Relaxed structures from a DFT study of Ta3B2 (P4/mbm)

They can include metastable forms and reference structures, such as a clean host or a free molecule. Learned potentials proposed many of the starting structures, and made any amorphous part.

A crystal (Ta3B2), relaxed in rev-vdW-DF2:
{"group": "P4/mbm", "cell": {"a": 6.184, "c": 3.288}, "sites": [["B", "4g", 0.1082, 0.3918, 0], ["Ta", "2a", 0, 0, 0], ["Ta", "4h", 0.1775, 0.6775, 0.5]]}
